Relaxed surfaces of La2C (R-3m)

Miller indices refer to the conventional cell with roughly a = 3.9 Å, c = 19.0 Å. A slab's termination, or an adsorbate's site, needn't be the most stable one. Unless it was free, the lattice is the bulk crystal's, which may come from another functional.

A (0001) slab (2 C and 4 La atoms), relaxed in r2SCAN+rVV10:
6
Lattice="3.7207 0 0 -1.8604 3.2222 0 0 0 25.4568" pbc="T T F"
La 0 0 7.83
C 0 2.148 9.225
La 1.86 1.074 10.713
La 0 2.148 14.744
C 1.86 1.074 16.231
La 0 0 17.627

A (1 0 -1 10) slab (9 C and 18 La atoms), relaxed in r2SCAN+rVV10:
27
Lattice="3.7207 0 0 0 12.7759 0 0 0 30.8723" pbc="T T F"
La 0 8.079 8.042
C 1.86 6.481 8.864
La 0 4.875 9.162
La 1.86 10.951 9.546
C 0 9.298 10.216
La 1.86 7.684 11.114
La 0 0.969 11.29
C 1.86 12.053 11.874
La 0 10.393 12.595
La 1.86 3.654 13.032
C 0 1.938 13.658
La 1.86 0.261 14.293
La 0 6.348 14.837
C 1.86 4.649 15.436
La 0 2.95 16.036
La 1.86 9.037 16.58
C 0 7.36 17.215
La 1.86 5.644 17.841
La 0 11.681 18.278
C 1.86 10.021 18.999
La 0 8.329 19.582
La 1.86 1.614 19.758
C 0 0 20.656
La 1.86 11.123 21.327
La 0 4.423 21.71
C 1.86 2.817 22.008
La 0 1.219 22.83

A (0 1 -1 11) slab (10 C and 20 La atoms), relaxed in r2SCAN+rVV10:
30
Lattice="3.7207 0 0 1.8604 13.6913 0 0 0 33.8804" pbc="T T F"
La 1.86 0.552 9.648
La 3.721 4.374 9.88
C 1.86 2.939 10.426
La 1.86 10.976 10.967
C 1.86 13.53 11.198
La 3.721 2.152 12.226
La 3.721 8.067 12.612
C 3.721 10.646 12.695
La 3.721 13.186 13.11
La 1.86 5.303 14.255
C 1.86 7.909 14.387
La 1.86 10.465 14.564
La 3.721 2.516 16.025
C 3.721 5.134 16.058
La 3.721 7.716 16.211
La 3.721 13.469 17.669
C 1.86 2.36 17.823
La 1.86 4.978 17.856
La 1.86 10.72 19.316
C 1.86 13.276 19.493
La 3.721 2.191 19.625
La 3.721 8 20.771
C 3.721 10.539 21.185
La 3.721 13.119 21.268
La 1.86 5.342 21.654
C 1.86 7.656 22.683
La 1.86 10.21 22.914
C 3.721 4.555 23.455
La 1.86 3.12 24
La 3.721 6.942 24.233
